Relaxed structures from a DFT study of Zn on W's site at the 1/2⟨111⟩ edge dislocation in W (Im-3m)

They can include metastable forms and reference structures, such as a clean host or a free molecule. Learned potentials proposed many of the starting structures, and made any amorphous part.

The defect in the dipole's cell (W608Zn), relaxed in PBEsol with the first 431 atoms held:
609
Lattice="39.8148 0 0 0.4843 31.2347 -2.5757 0 0 7.7272" pbc="T T T"
W 19.298 15.622 -1.289
W 0.711 15.689 -1.291
W 3.355 15.82 -1.294
W 16.659 15.759 -1.286
W 6.01 15.929 -1.294
W 14.012 15.882 -1.284
W 8.679 15.984 -1.291
W 11.351 15.967 -1.287
W 0.592 20.234 -1.29
W 19.429 20.182 -1.291
W 3.272 20.339 -1.292
W 16.762 20.297 -1.286
W 5.967 20.417 -1.292
W 11.377 20.444 -1.288
W 14.076 20.389 -1.286
W 8.672 20.455 -1.29
W 3.152 24.807 -1.289
W 16.925 24.777 -1.291
W 5.909 24.88 -1.291
W 8.663 24.918 -1.29
W 11.415 24.911 -1.289
W 14.168 24.861 -1.289
W 40.011 29.091 -1.287
W 3.028 29.21 -1.289
W 17.08 29.177 -1.29
W 5.849 29.31 -1.29
W 14.257 29.289 -1.29
W 8.653 29.368 -1.291
W 11.45 29.361 -1.29
W 5.374 9.097 -0.057
W 7.901 9.272 -0.063
W 0.574 0.068 -0.001
W 17.627 0.074 -0.002
W 3.426 0.197 -0.001
W 14.772 0.211 -0.003
W 6.273 0.311 -0.003
W 11.928 0.324 0
W 9.102 0.365 -0.002
W 26.237 4.12 -0.001
W 29.012 4.095 0
W 31.789 4.123 0.001
W 23.455 4.192 0
W 34.573 4.195 0
W 20.657 4.295 0.002
W 37.372 4.295 -0.003
W 0.37 4.408 -0.006
W 17.84 4.415 0.005
W 3.21 4.536 -0.01
W 14.991 4.553 0.006
W 6.105 4.687 -0.01
W 12.079 4.715 -0.001
W 9.093 4.819 0
W 23.569 8.638 -0.002
W 26.292 8.576 -0.002
W 29.019 8.553 -0.001
W 31.748 8.574 0.001
W 34.474 8.634 0.002
W 20.855 8.729 0.001
W 37.193 8.722 -0.002
W 18.154 8.838 0.008
W 39.901 8.827 -0.008
W 2.76 8.949 -0.023
W 15.489 8.968 0.026
W 10.375 9.293 0.041
W 29.024 13.022 -0.001
W 31.713 13.048 0.002
W 23.664 13.137 -0.005
W 26.338 13.055 -0.004
W 34.39 13.124 0.003
W 37.052 13.234 0.002
W 21.007 13.252 -0.003
W 18.364 13.384 -0.001
W 39.701 13.363 0
W 2.523 13.502 -0.004
W 15.731 13.528 0.002
W 5.157 13.643 -0.005
W 7.801 13.742 -0.004
W 13.098 13.666 0.002
W 10.452 13.753 0
W 18.472 17.949 0.001
W 39.592 17.923 -0.003
W 2.43 18.047 -0.005
W 5.097 18.148 -0.005
W 15.82 18.071 0.002
W 7.779 18.21 -0.003
W 10.468 18.217 0
W 13.151 18.166 0.002
W 18.644 22.481 -0.005
W 2.308 22.552 -0.002
W 5.031 22.632 -0.004
W 15.933 22.578 -0.001
W 7.758 22.681 -0.003
W 10.486 22.687 -0.001
W 13.212 22.651 0
W 18.875 26.91 -0.005
W 2.158 26.983 0
W 16.072 27.02 -0.002
W 4.952 27.076 -0.002
W 7.733 27.134 -0.003
W 10.508 27.145 -0.002
W 13.285 27.104 -0.001
W 38.972 31.217 -0.001
W 12.895 9.13 0.063
W 7.845 6.914 1.249
W 22.458 2.027 1.288
W 36.509 2.071 1.286
W 19.623 2.152 1.289
W 39.346 2.193 1.285
W 2.385 2.325 1.284
W 16.77 2.29 1.288
W 13.895 2.44 1.286
W 5.261 2.468 1.286
W 8.141 2.579 1.282
W 11.014 2.568 1.288
W 28.098 6.325 1.287
W 30.85 6.332 1.288
W 22.591 6.436 1.289
W 25.346 6.362 1.287
W 33.605 6.383 1.288
W 19.829 6.534 1.292
W 36.365 6.465 1.286
W 17.058 6.646 1.3
W 39.13 6.564 1.281
W 2.091 6.674 1.271
W 4.908 6.789 1.259
W 14.248 6.765 1.31
W 11.331 6.902 1.325
W 25.418 10.831 1.284
W 28.12 10.79 1.286
W 30.826 10.796 1.288
W 33.528 10.847 1.29
W 22.728 10.913 1.284
W 36.219 10.936 1.29
W 20.054 11.022 1.287
W 38.894 11.047 1.287
W 17.401 11.149 1.293
W 1.731 11.175 1.279
W 4.355 11.326 1.27
W 14.775 11.3 1.302
W 6.958 11.479 1.267
W 9.565 11.543 1.288
W 12.173 11.461 1.306
W 22.818 15.442 1.283
W 36.124 15.464 1.291
W 20.178 15.576 1.285
W 38.766 15.598 1.287
W 1.592 15.734 1.284
W 17.539 15.714 1.289
W 14.896 15.844 1.292
W 4.239 15.86 1.281
W 12.24 15.945 1.29
W 6.899 15.955 1.283
W 9.57 15.986 1.287
W 1.483 20.271 1.284
W 17.653 20.261 1.288
W 4.169 20.369 1.283
W 6.868 20.435 1.285
W 12.278 20.431 1.289
W 14.973 20.361 1.29
W 9.574 20.457 1.287
W 1.309 24.746 1.289
W 17.845 24.745 1.283
W 4.072 24.835 1.286
W 15.086 24.836 1.286
W 6.828 24.898 1.285
W 9.58 24.921 1.286
W 12.332 24.899 1.287
W 1.141 29.131 1.288
W 18.025 29.135 1.285
W 3.97 29.246 1.286
W 6.786 29.336 1.285
W 12.383 29.343 1.285
W 15.196 29.255 1.286
W 9.586 29.374 1.285
W 3.644 8.994 2.544
W 6.228 9.16 2.504
W 8.746 9.3 2.54
W 18.579 0.028 2.575
W 1.525 0.112 2.575
W 4.377 0.238 2.574
W 15.724 0.166 2.573
W 7.218 0.338 2.571
W 12.874 0.291 2.574
W 10.042 0.362 2.574
W 27.163 4.106 2.575
W 29.937 4.099 2.576
W 32.716 4.143 2.576
W 24.384 4.164 2.575
W 35.505 4.226 2.575
W 21.591 4.258 2.577
W 38.308 4.331 2.572
W 1.313 4.449 2.568
W 18.781 4.373 2.579
W 15.946 4.505 2.583
W 4.167 4.583 2.566
W 7.089 4.737 2.574
W 13.058 4.661 2.581
W 10.076 4.81 2.566
W 24.476 8.614 2.573
W 27.2 8.563 2.574
W 29.928 8.555 2.576
W 32.656 8.59 2.577
W 21.758 8.696 2.575
W 35.381 8.661 2.577
W 19.052 8.8 2.581
W 38.098 8.755 2.572
W 0.982 8.865 2.564
W 16.375 8.921 2.593
W 13.754 9.07 2.625
W 11.222 9.255 2.642
W 27.232 13.038 2.573
W 29.921 13.024 2.576
W 24.554 13.105 2.571
W 32.607 13.068 2.578
W 21.891 13.211 2.572
W 35.28 13.158 2.579
W 19.244 13.339 2.574
W 37.936 13.276 2.577
W 0.766 13.408 2.574
W 16.608 13.479 2.577
W 3.401 13.55 2.571
W 13.976 13.623 2.578
W 6.037 13.683 2.571
W 11.336 13.732 2.577
W 8.685 13.758 2.573
W 19.353 17.905 2.576
W 0.66 17.966 2.572
W 16.705 18.033 2.577
W 3.317 18.084 2.57
W 14.043 18.138 2.578
W 5.99 18.174 2.571
W 8.675 18.219 2.573
W 11.364 18.205 2.576
W 16.838 22.548 2.574
W 3.215 22.581 2.572
W 14.12 22.63 2.576
W 5.939 22.653 2.572
W 8.667 22.688 2.573
W 11.395 22.68 2.575
W 3.09 27.016 2.574
W 17.005 26.986 2.572
W 5.88 27.1 2.573
W 8.658 27.144 2.573
W 11.433 27.137 2.574
W 14.212 27.08 2.574
W 20.015 31.216 2.575
W 3.022 6.712 3.841
W 5.87 6.835 3.829
W 5.223 11.382 3.842
W 7.826 11.514 3.846
W 20.57 2.109 3.864
W 37.454 2.111 3.861
W 0.48 2.236 3.86
W 17.724 2.243 3.864
W 3.342 2.372 3.86
W 14.856 2.39 3.862
W 6.223 2.512 3.862
W 11.973 2.532 3.86
W 9.099 2.584 3.859
W 26.263 6.345 3.862
W 29.015 6.322 3.863
W 31.768 6.345 3.864
W 23.51 6.408 3.863
W 34.524 6.407 3.863
W 20.75 6.499 3.866
W 37.286 6.497 3.86
W 0.238 6.599 3.854
W 17.984 6.607 3.872
W 15.193 6.724 3.884
W 8.96 6.919 3.85
W 12.319 6.864 3.899
W 26.318 10.813 3.861
W 29.022 10.786 3.862
W 31.728 10.808 3.864
W 23.624 10.882 3.859
W 34.427 10.874 3.866
W 20.943 10.983 3.861
W 37.113 10.971 3.865
W 18.283 11.105 3.866
W 39.78 11.088 3.86
W 2.609 11.222 3.852
W 15.648 11.246 3.874
W 13.041 11.413 3.883
W 10.437 11.53 3.874
W 21.058 15.53 3.86
W 37.005 15.508 3.865
W 39.646 15.643 3.862
W 18.419 15.668 3.863
W 2.473 15.778 3.858
W 15.778 15.802 3.867
W 5.124 15.897 3.857
W 13.127 15.916 3.867
W 7.788 15.974 3.86
W 10.46 15.981 3.864
W 18.542 20.222 3.863
W 2.377 20.306 3.859
W 15.868 20.331 3.865
W 5.068 20.395 3.859
W 7.77 20.447 3.861
W 13.178 20.412 3.865
W 10.476 20.453 3.863
W 18.767 24.71 3.857
W 2.231 24.778 3.863
W 16.005 24.808 3.861
W 4.99 24.859 3.861
W 7.746 24.911 3.861
W 10.498 24.919 3.862
W 13.25 24.882 3.862
W 18.971 29.092 3.86
W 2.086 29.171 3.863
W 16.137 29.217 3.861
W 4.91 29.28 3.861
W 13.319 29.319 3.861
W 7.72 29.356 3.861
W 10.518 29.371 3.861
W 16.676 0.12 5.149
W 5.325 0.277 5.149
W 13.822 0.253 5.149
W 8.161 0.356 5.148
W 36.438 4.259 5.149
W 39.246 4.369 5.146
W 2.259 4.491 5.142
W 5.133 4.634 5.141
W 11.078 4.768 5.137
W 25.384 8.593 5.149
W 39.001 8.79 5.146
W 1.873 8.905 5.135
W 4.513 9.043 5.108
W 7.064 9.223 5.073
W 28.128 13.027 5.149
W 25.445 13.078 5.147
W 22.777 13.173 5.147
W 20.125 13.295 5.148
W 1.645 13.455 5.149
W 4.278 13.598 5.146
W 6.918 13.717 5.147
W 38.711 17.879 5.149
W 1.544 18.008 5.147
W 4.206 18.118 5.146
W 6.884 18.195 5.147
W 17.742 22.515 5.148
W 4.122 22.608 5.147
W 6.848 22.669 5.148
W 17.939 26.949 5.147
W 6.806 27.119 5.148
W 9.583 27.148 5.149
W 15.141 27.052 5.149
W 39.438 0.025 5.15
W 2.475 0.155 5.151
W 10.984 0.347 5.151
W 25.311 4.14 5.151
W 28.088 4.098 5.151
W 30.863 4.108 5.152
W 22.524 4.224 5.152
W 33.644 4.167 5.151
W 19.72 4.334 5.154
W 16.896 4.459 5.158
W 14.028 4.606 5.156
W 8.095 4.783 5.159
W 28.11 8.556 5.15
W 30.838 8.562 5.152
W 33.565 8.611 5.153
W 22.663 8.666 5.15
W 36.287 8.69 5.151
W 19.952 8.763 5.154
W 17.263 8.878 5.163
W 14.616 9.017 5.187
W 12.057 9.2 5.225
W 9.556 9.3 5.156
W 30.817 13.033 5.152
W 33.499 13.094 5.154
W 36.167 13.195 5.154
W 38.819 13.319 5.152
W 17.486 13.431 5.151
W 14.854 13.577 5.154
W 12.218 13.703 5.154
W 9.568 13.762 5.15
W 20.233 17.86 5.15
W 17.589 17.992 5.153
W 14.932 18.106 5.154
W 9.572 18.221 5.15
W 12.259 18.189 5.153
W 1.403 22.52 5.151
W 15.027 22.606 5.151
W 9.577 22.69 5.15
W 12.304 22.668 5.151
W 1.223 26.947 5.152
W 4.022 27.047 5.15
W 12.358 27.123 5.15
W 20.968 31.17 5.151
W 35.567 2.032 6.438
W 21.515 2.067 6.44
W 18.675 2.197 6.44
W 38.399 2.151 6.436
W 1.431 2.28 6.436
W 15.814 2.339 6.439
W 4.301 2.42 6.437
W 12.933 2.49 6.436
W 7.182 2.55 6.436
W 10.057 2.582 6.439
W 27.181 6.332 6.438
W 29.933 6.325 6.439
W 24.428 6.383 6.439
W 32.686 6.362 6.44
W 35.444 6.435 6.438
W 21.671 6.467 6.441
W 38.208 6.53 6.435
W 1.163 6.636 6.426
W 18.907 6.569 6.446
W 3.961 6.749 6.413
W 6.849 6.882 6.393
W 27.219 10.799 6.437
W 29.924 10.788 6.439
W 32.629 10.825 6.441
W 21.835 10.947 6.436
W 24.52 10.855 6.435
W 35.324 10.903 6.442
W 38.005 11.008 6.439
W 0.849 11.131 6.433
W 19.167 11.063 6.44
W 16.523 11.196 6.447
W 3.483 11.273 6.424
W 6.089 11.435 6.417
W 8.694 11.537 6.429
W 21.938 15.485 6.435
W 37.886 15.553 6.44
W 16.128 6.685 6.456
W 13.293 6.811 6.466
W 10.273 6.922 6.451
W 13.906 11.357 6.457
W 11.304 11.501 6.455
W 29.902 19.716 -1.276
W 27.302 19.76 -1.3
W 32.51 19.807 -1.265
W 24.694 19.891 -1.306
W 22.074 20.047 -1.297
W 35.119 19.964 -1.275
W 37.751 20.109 -1.284
W 28.217 24.287 -1.321
W 25.277 24.435 -1.318
W 34.64 24.489 -1.27
W 22.458 24.558 -1.304
W 37.436 24.605 -1.276
W 0.389 24.713 -1.286
W 19.687 24.674 -1.296
W 28.528 28.651 -1.298
W 31.409 28.677 -1.287
W 25.658 28.755 -1.289
W 34.29 28.817 -1.289
W 22.775 28.909 -1.29
W 19.919 29.048 -1.291
W 37.162 28.962 -1.287
W 31.757 24.357 -1.241
W 26.546 22.059 -0.063
W 26.383 17.547 -0.003
W 29.03 17.491 0.001
W 31.678 17.528 0.004
W 34.318 17.641 0.003
W 23.744 17.668 -0.004
W 21.112 17.813 -0.002
W 36.953 17.784 0.001
W 29.049 22.005 0.009
W 23.979 22.225 -0.032
W 34.101 22.186 0.038
W 36.731 22.334 0.014
W 21.332 22.365 -0.012
W 39.414 22.451 0.003
W 27.499 26.471 0.016
W 30.515 26.48 -0.039
W 24.55 26.646 -0.009
W 33.466 26.603 0.008
W 36.336 26.749 0.006
W 21.694 26.786 -0.008
W 39.165 26.874 0.002
W 27.61 30.893 -0.003
W 30.432 30.876 0.001
W 24.77 30.993 -0.001
W 33.265 30.958 -0.001
W 21.918 31.125 0.001
W 36.118 31.085 -0.003
W 31.556 22.009 0.069
W 25.278 1.924 1.287
W 28.079 1.869 1.288
W 30.874 1.884 1.287
W 33.683 1.96 1.288
W 25.471 15.33 1.283
W 28.136 15.266 1.285
W 30.807 15.272 1.291
W 33.472 15.345 1.293
W 28.169 19.736 1.273
W 30.774 19.744 1.308
W 25.56 19.833 1.268
W 33.381 19.85 1.309
W 22.95 19.997 1.276
W 35.994 20.013 1.298
W 20.314 20.138 1.284
W 38.634 20.152 1.289
Zn 29.584 24.347 1.265
W 26.222 24.378 1.257
W 32.76 24.389 1.317
W 23.397 24.52 1.267
W 35.574 24.528 1.307
W 20.608 24.636 1.278
W 38.361 24.643 1.294
W 29.49 28.647 1.287
W 26.61 28.716 1.281
W 32.374 28.725 1.292
W 23.732 28.86 1.285
W 35.251 28.867 1.288
W 20.868 29.002 1.285
W 38.114 29.005 1.288
W 27.381 21.99 2.518
W 24.844 22.171 2.535
W 27.265 17.518 2.573
W 29.913 17.492 2.576
W 24.624 17.624 2.572
W 32.56 17.56 2.579
W 35.198 17.687 2.579
W 21.99 17.765 2.573
W 37.832 17.831 2.575
W 29.883 22.01 2.587
W 32.395 22.075 2.642
W 34.97 22.239 2.605
W 22.221 22.322 2.559
W 19.544 22.442 2.569
W 37.623 22.376 2.585
W 0.501 22.486 2.577
W 28.471 26.456 2.601
W 31.479 26.475 2.557
W 25.514 26.592 2.566
W 22.641 26.742 2.567
W 34.428 26.655 2.584
W 37.282 26.792 2.581
W 19.811 26.871 2.57
W 40.102 26.911 2.577
W 28.553 30.873 2.573
W 31.374 30.897 2.577
W 25.721 30.952 2.576
W 34.217 31 2.575
W 22.869 31.08 2.576
W 37.069 31.129 2.574
W 26.432 19.791 3.844
W 27.216 24.344 3.821
W 24.329 24.479 3.845
W 21.532 24.598 3.849
W 26.212 1.9 3.863
W 29.01 1.867 3.864
W 31.808 1.903 3.864
W 23.4 1.99 3.863
W 34.622 1.994 3.864
W 26.359 15.303 3.858
W 29.027 15.261 3.863
W 31.697 15.289 3.867
W 23.702 15.402 3.858
W 34.357 15.382 3.869
W 29.04 19.713 3.857
W 31.639 19.771 3.879
W 23.825 19.947 3.85
W 34.248 19.909 3.882
W 21.196 20.094 3.857
W 36.871 20.063 3.871
W 39.52 20.194 3.863
W 30.774 24.288 3.904
W 33.696 24.445 3.894
W 36.51 24.566 3.877
W 39.282 24.678 3.869
W 27.576 28.664 3.857
W 30.454 28.652 3.869
W 24.693 28.808 3.862
W 33.324 28.762 3.861
W 36.208 28.915 3.864
W 21.821 28.957 3.861
W 39.062 29.049 3.865
W 28.146 17.499 5.149
W 25.503 17.584 5.149
W 22.868 17.717 5.147
W 28.226 21.953 5.099
W 25.705 22.119 5.101
W 23.105 22.276 5.129
W 20.441 22.404 5.142
W 29.49 26.391 5.148
W 32.489 26.539 5.15
W 23.592 26.696 5.143
W 20.751 26.829 5.144
W 26.664 30.922 5.15
W 29.492 30.864 5.15
W 35.166 31.041 5.149
W 38.021 31.173 5.15
W 30.796 17.506 5.155
W 33.439 17.6 5.154
W 36.075 17.736 5.154
W 30.712 21.963 5.219
W 33.237 22.136 5.202
W 35.846 22.289 5.171
W 38.515 22.414 5.158
W 26.492 26.528 5.152
W 35.386 26.704 5.158
W 38.225 26.834 5.155
W 32.321 30.927 5.151
W 23.821 31.035 5.152
W 27.146 1.881 6.439
W 29.94 1.871 6.439
W 32.744 1.929 6.439
W 24.338 1.956 6.438
W 27.246 15.279 6.436
W 29.917 15.263 6.44
W 32.584 15.316 6.444
W 24.586 15.364 6.433
W 35.24 15.421 6.443
